Relaxed structures: Fm-3m PbS(100) on Fd-3m Ge(100)

1 cell of PbS(100) on 1 of Ge(100), with [01-1] along [011]; the film is strained by −4.8% and −4.8% in the plane and +1.3% along its normal. The learned potential PET-MAD placed the film on the substrate, for up to three pairs of terminations. DFT then relaxed up to 6 Å on each side of the interface, with the rest of the substrate held and the rest of the film rigid, and the same atoms of each slab alone.

The interface (16 Ge, 2 H, 8 Pb and 8 S atoms), relaxed in r2SCAN+rVV10:
34
Lattice="4.0008 0 0 0 4.0008 0 0 0 60.48" pbc="T T F"
H 1.194 2.016 7.058
H 2.812 2.007 7.063
Ge 0.005 2.009 8.003
Ge 0.003 0.008 9.38
Ge 2.004 0.005 10.789
Ge 2.001 2.005 12.21
Ge 0 2 13.627
Ge 0 0 15.041
Ge 2 0 16.456
Ge 2 2 17.87
Ge 0 2 19.285
Ge 0 0 20.699
Ge 2 0 22.114
Ge 2 2 23.528
Ge 0 1.997 24.959
Ge 0.001 3.997 26.388
Ge 2.002 3.994 27.83
Ge 1.97 1.994 29.253
Pb 3.958 1.986 31.669
S 1.955 3.986 32.361
Pb 1.966 3.979 35.113
S 3.969 1.978 35.347
Pb 3.967 1.98 38.253
S 1.966 3.98 38.253
S 3.967 1.98 41.265
Pb 1.966 3.98 41.265
Pb 3.967 1.98 44.277
S 1.966 3.98 44.277
S 3.967 1.98 47.289
Pb 1.966 3.98 47.289
Pb 3.973 1.98 50.395
S 1.974 3.98 50.523
S 3.969 1.98 53.197
Pb 1.968 3.976 53.378

The strained slab of Fm-3m PbS(100) alone (8 Pb and 8 S atoms), relaxed in r2SCAN+rVV10:
16
Lattice="4.0008 0 0 0 4.0008 0 0 0 34.56" pbc="T T F"
Pb 3.971 1.975 6.676
S 1.97 3.976 6.901
S 3.971 1.974 9.501
Pb 1.97 3.975 9.679
Pb 3.964 1.979 12.76
S 1.964 3.979 12.76
S 3.964 1.979 15.772
Pb 1.964 3.979 15.772
Pb 3.964 1.979 18.784
S 1.964 3.979 18.784
S 3.964 1.979 21.796
Pb 1.964 3.979 21.796
Pb 3.97 1.979 24.901
S 1.971 3.979 25.03
S 3.966 1.979 27.704
Pb 1.965 3.976 27.885
